Relaxed structures from a DFT study of the reaction O-H* + (O)2HfCl2* → (O)3HfCl* + HCl (later ligand exchange; following O-H* + HfCl4 → O-HfCl3* + HCl and then O-H* + O-HfCl3* → (O)2HfCl2* + HCl; the grafted Hf is bonded to three O of the surface; one surface proton has also moved) on hydroxylated monoclinic HfO2(001), with 7.6 bridging OH per nm²

They can include metastable forms and reference structures, such as a clean host or a free molecule. Learned potentials proposed many of the starting structures, and made any amorphous part.

A slab (ClH13Hf33O72), relaxed in r2SCAN+rVV10 with the first 36 atoms held:
119
Lattice="10.179 0 0 0 10.3684 0 0 0 27.5" pbc="T T F"
H 3.292 1.962 6
H 8.381 1.962 6.001
H 3.289 7.146 6
H 8.379 7.145 6
O 3.831 1.323 6.473
O 8.92 1.324 6.473
O 3.829 6.508 6.472
O 8.919 6.507 6.472
H 0.565 0.193 6.641
H 5.654 0.192 6.641
H 0.564 5.377 6.64
H 5.653 5.374 6.643
O 4.339 3.886 6.775
O 9.429 3.885 6.775
O 4.34 9.07 6.774
O 9.429 9.07 6.774
O 1.188 0.791 7.1
O 6.277 0.791 7.099
O 1.187 5.975 7.099
O 6.276 5.973 7.1
Hf 2.993 4.966 7.691
Hf 8.083 4.966 7.691
Hf 2.994 10.15 7.691
Hf 8.083 10.15 7.691
Hf 5.069 2.406 7.925
Hf 10.158 2.406 7.924
Hf 5.069 7.59 7.924
Hf 10.158 7.59 7.924
O 1.733 3.438 8.218
O 6.823 3.437 8.218
O 1.733 8.621 8.218
O 6.823 8.621 8.218
O 3.591 1.225 9.029
O 8.681 1.225 9.029
O 3.592 6.409 9.028
O 8.681 6.409 9.028
O 4.034 3.886 9.311
O 9.121 3.879 9.309
O 4.03 9.068 9.332
O 9.127 9.074 9.312
O 0.814 1.647 9.836
O 5.911 1.631 9.826
O 0.817 6.831 9.828
O 5.913 6.821 9.814
Hf 2.465 2.769 10.197
Hf 7.552 2.767 10.205
Hf 2.452 7.963 10.217
Hf 7.546 7.964 10.194
Hf 4.693 5.419 10.646
Hf 9.798 5.389 10.64
Hf 4.701 0.223 10.667
Hf 9.804 0.214 10.661
O 1.304 4.247 10.939
O 6.371 4.248 10.947
O 1.328 9.474 10.947
O 6.372 9.431 10.968
O 3.132 1.34 11.611
O 8.232 1.327 11.612
O 3.132 6.527 11.597
O 8.225 6.51 11.577
O 8.703 3.837 11.879
O 3.627 3.855 11.881
O 8.701 9.028 11.861
O 3.63 9.056 11.958
O 5.483 0.949 12.507
O 0.372 6.07 12.489
O 5.473 6.14 12.487
O 0.371 0.895 12.555
Hf 2.056 4.938 12.825
Hf 7.132 4.953 12.801
Hf 7.153 10.151 12.833
Hf 2.073 10.144 12.876
Hf 9.357 7.544 13.207
Hf 4.276 2.409 13.257
Hf 9.373 2.384 13.289
Hf 4.299 7.58 13.309
O 0.882 8.643 13.523
O 0.841 3.522 13.641
O 5.939 3.536 13.651
O 5.942 8.755 13.676
O 7.789 6.455 14.135
O 2.747 1.301 14.192
O 7.8 1.264 14.225
O 2.715 6.439 14.156
O 8.249 3.941 14.435
O 8.337 9.092 14.423
O 3.171 3.942 14.472
O 3.146 9.137 14.65
O 10.097 6.823 15.135
O 5.082 1.692 15.192
O 5.071 6.838 15.168
O 10.078 1.759 15.265
Hf 6.791 2.783 15.496
Hf 1.541 7.961 15.468
Hf 6.767 7.954 15.539
Hf 1.659 2.775 15.558
Hf 9.046 0.043 15.806
Hf 8.804 5.403 15.782
Hf 3.712 5.485 15.806
Hf 3.822 0.336 15.9
O 5.519 4.341 16.324
O 0.525 9.459 16.257
O 0.422 4.366 16.397
O 5.4 9.314 16.443
O 2.374 1.345 16.727
O 7.465 6.468 16.689
O 2.557 6.799 16.725
O 7.538 1.292 16.85
H 6.128 4.923 16.819
O 7.967 3.826 16.979
O 2.835 3.976 17.042
H 0.993 4.799 17.05
O 7.901 9.117 16.974
H 8.544 3.215 17.442
H 3.421 3.374 17.507
Hf 6.528 10.271 17.829
O 4.682 0.864 17.865
H 4.076 1.241 18.504
Cl 6.839 9.96 20.153

A slab (ClH13Hf33O72), relaxed in r2SCAN+rVV10 with the first 36 atoms held:
119
Lattice="10.179 0 0 0 10.3684 0 0 0 27.5" pbc="T T F"
H 3.292 1.962 6
H 8.381 1.962 6.001
H 3.289 7.146 6
H 8.379 7.145 6
O 3.831 1.323 6.473
O 8.92 1.324 6.473
O 3.829 6.508 6.472
O 8.919 6.507 6.472
H 0.565 0.193 6.641
H 5.654 0.192 6.641
H 0.564 5.377 6.64
H 5.653 5.374 6.643
O 4.339 3.886 6.775
O 9.429 3.885 6.775
O 4.34 9.07 6.774
O 9.429 9.07 6.774
O 1.188 0.791 7.1
O 6.277 0.791 7.099
O 1.187 5.975 7.099
O 6.276 5.973 7.1
Hf 2.993 4.966 7.691
Hf 8.083 4.966 7.691
Hf 2.994 10.15 7.691
Hf 8.083 10.15 7.691
Hf 5.069 2.406 7.925
Hf 10.158 2.406 7.924
Hf 5.069 7.59 7.924
Hf 10.158 7.59 7.924
O 1.733 3.438 8.218
O 6.823 3.437 8.218
O 1.733 8.621 8.218
O 6.823 8.621 8.218
O 3.591 1.225 9.029
O 8.681 1.225 9.029
O 3.592 6.409 9.028
O 8.681 6.409 9.028
O 4.035 3.885 9.307
O 9.12 3.878 9.309
O 4.027 9.067 9.334
O 9.13 9.074 9.312
O 0.818 1.643 9.835
O 5.911 1.627 9.823
O 0.817 6.829 9.826
O 5.916 6.82 9.807
Hf 2.468 2.769 10.197
Hf 7.55 2.766 10.202
Hf 2.448 7.966 10.219
Hf 7.547 7.965 10.193
Hf 4.697 5.42 10.64
Hf 9.793 5.39 10.637
Hf 4.698 0.221 10.669
Hf 9.81 0.213 10.664
O 1.298 4.243 10.937
O 6.374 4.251 10.939
O 6.367 9.425 10.968
O 1.328 9.471 10.963
O 3.125 1.34 11.633
O 8.236 1.327 11.612
O 3.129 6.526 11.594
O 8.225 6.511 11.575
O 8.701 3.837 11.879
O 3.628 3.856 11.864
O 8.7 9.029 11.858
O 3.629 9.06 11.966
O 5.488 0.954 12.489
O 0.376 6.076 12.479
O 5.475 6.149 12.476
O 0.379 0.902 12.56
Hf 2.066 4.958 12.801
Hf 7.126 4.953 12.801
Hf 7.151 10.143 12.832
Hf 2.078 10.144 12.904
Hf 9.357 7.544 13.207
Hf 4.277 2.404 13.253
Hf 9.356 2.374 13.281
Hf 4.303 7.583 13.319
O 0.883 8.644 13.532
O 0.829 3.539 13.646
O 5.926 3.548 13.642
O 5.935 8.765 13.69
O 7.796 6.445 14.133
O 7.804 1.256 14.218
O 2.717 6.441 14.151
O 2.725 1.317 14.266
O 8.243 3.931 14.436
O 3.162 3.956 14.433
O 8.338 9.082 14.414
O 3.149 9.126 14.656
O 5.114 1.666 15.107
O 10.107 6.817 15.121
O 5.075 6.809 15.162
O 10.08 1.765 15.261
Hf 1.629 2.81 15.478
Hf 6.802 2.779 15.506
Hf 1.544 7.961 15.473
Hf 6.779 7.954 15.555
Hf 9.011 0.031 15.82
Hf 8.812 5.405 15.775
Hf 3.716 5.47 15.792
Hf 3.951 0.311 15.938
O 5.519 4.319 16.331
O 0.491 9.429 16.264
O 0.47 4.393 16.37
O 5.363 9.237 16.436
O 7.491 6.472 16.693
O 2.525 6.731 16.723
O 2.246 1.224 16.781
O 7.537 1.318 16.841
H 6.122 4.88 16.854
O 7.834 9.164 16.942
O 2.886 3.83 16.977
O 7.991 3.841 16.977
H 1.042 4.88 16.984
H 3.577 3.296 17.391
H 8.507 3.22 17.494
O 4.7 0.951 17.689
H 2.41 1.392 17.716
Hf 6.402 10.357 17.838
Cl 6.779 9.975 20.14

A slab (ClH13Hf33O72), relaxed in r2SCAN+rVV10 with the first 36 atoms held:
119
Lattice="10.179 0 0 0 10.3684 0 0 0 27.5" pbc="T T F"
H 3.292 1.962 6
H 8.381 1.962 6.001
H 3.289 7.146 6
H 8.379 7.145 6
O 3.831 1.323 6.473
O 8.92 1.324 6.473
O 3.829 6.508 6.472
O 8.919 6.507 6.472
H 0.565 0.193 6.641
H 5.654 0.192 6.641
H 0.564 5.377 6.64
H 5.653 5.374 6.643
O 4.339 3.886 6.775
O 9.429 3.885 6.775
O 4.34 9.07 6.774
O 9.429 9.07 6.774
O 1.188 0.791 7.1
O 6.277 0.791 7.099
O 1.187 5.975 7.099
O 6.276 5.973 7.1
Hf 2.993 4.966 7.691
Hf 8.083 4.966 7.691
Hf 2.994 10.15 7.691
Hf 8.083 10.15 7.691
Hf 5.069 2.406 7.925
Hf 10.158 2.406 7.924
Hf 5.069 7.59 7.924
Hf 10.158 7.59 7.924
O 1.733 3.438 8.218
O 6.823 3.437 8.218
O 1.733 8.621 8.218
O 6.823 8.621 8.218
O 3.591 1.225 9.029
O 8.681 1.225 9.029
O 3.592 6.409 9.028
O 8.681 6.409 9.028
O 4.036 3.886 9.306
O 9.12 3.879 9.31
O 4.026 9.065 9.335
O 9.129 9.074 9.313
O 0.817 1.644 9.836
O 5.913 1.624 9.819
O 0.815 6.831 9.831
O 5.917 6.819 9.806
Hf 2.467 2.771 10.196
Hf 7.55 2.766 10.202
Hf 2.448 7.966 10.222
Hf 7.548 7.962 10.193
Hf 4.695 5.421 10.642
Hf 9.792 5.39 10.641
Hf 4.698 0.221 10.664
Hf 9.812 0.213 10.665
O 1.296 4.245 10.939
O 6.371 4.25 10.942
O 6.364 9.417 10.972
O 1.329 9.468 10.966
O 3.131 1.338 11.617
O 8.236 1.327 11.611
O 3.127 6.527 11.599
O 8.225 6.514 11.577
O 8.699 3.838 11.879
O 3.626 3.86 11.858
O 8.701 9.029 11.861
O 3.629 9.06 11.974
O 5.497 0.958 12.477
O 0.367 6.071 12.495
O 5.474 6.154 12.48
O 0.378 0.897 12.56
Hf 2.063 4.956 12.807
Hf 7.129 4.957 12.803
Hf 7.144 10.137 12.829
Hf 2.084 10.149 12.907
Hf 4.287 2.409 13.237
Hf 9.358 7.55 13.213
Hf 9.354 2.374 13.278
Hf 4.297 7.581 13.327
O 0.886 8.647 13.546
O 0.833 3.521 13.638
O 5.933 3.557 13.646
O 5.924 8.77 13.706
O 7.798 6.445 14.138
O 7.804 1.247 14.218
O 2.748 1.337 14.219
O 2.704 6.452 14.162
O 8.248 3.928 14.44
O 3.162 3.969 14.42
O 8.326 9.075 14.413
O 3.143 9.143 14.681
O 5.119 1.677 15.09
O 5.06 6.804 15.171
O 10.094 6.853 15.153
O 10.075 1.748 15.257
Hf 1.636 2.769 15.471
Hf 6.796 2.788 15.515
Hf 1.564 7.948 15.479
Hf 6.761 7.949 15.567
Hf 8.973 0.041 15.801
Hf 3.722 5.434 15.801
Hf 8.816 5.403 15.778
Hf 3.963 0.345 15.973
O 5.543 4.344 16.328
O 0.476 4.386 16.34
O 0.532 9.498 16.276
O 5.349 9.236 16.474
H 1.468 0.38 16.659
O 2.156 1.108 16.729
O 7.479 6.462 16.694
O 2.52 6.701 16.727
O 7.562 1.312 16.828
H 6.149 4.931 16.822
O 2.914 3.734 16.922
O 7.835 9.159 16.938
O 8.003 3.84 16.982
H 1.045 4.858 16.967
H 3.42 3.191 17.54
H 8.531 3.221 17.491
O 4.772 1.039 17.654
Hf 6.412 10.364 17.847
Cl 6.767 9.976 20.147
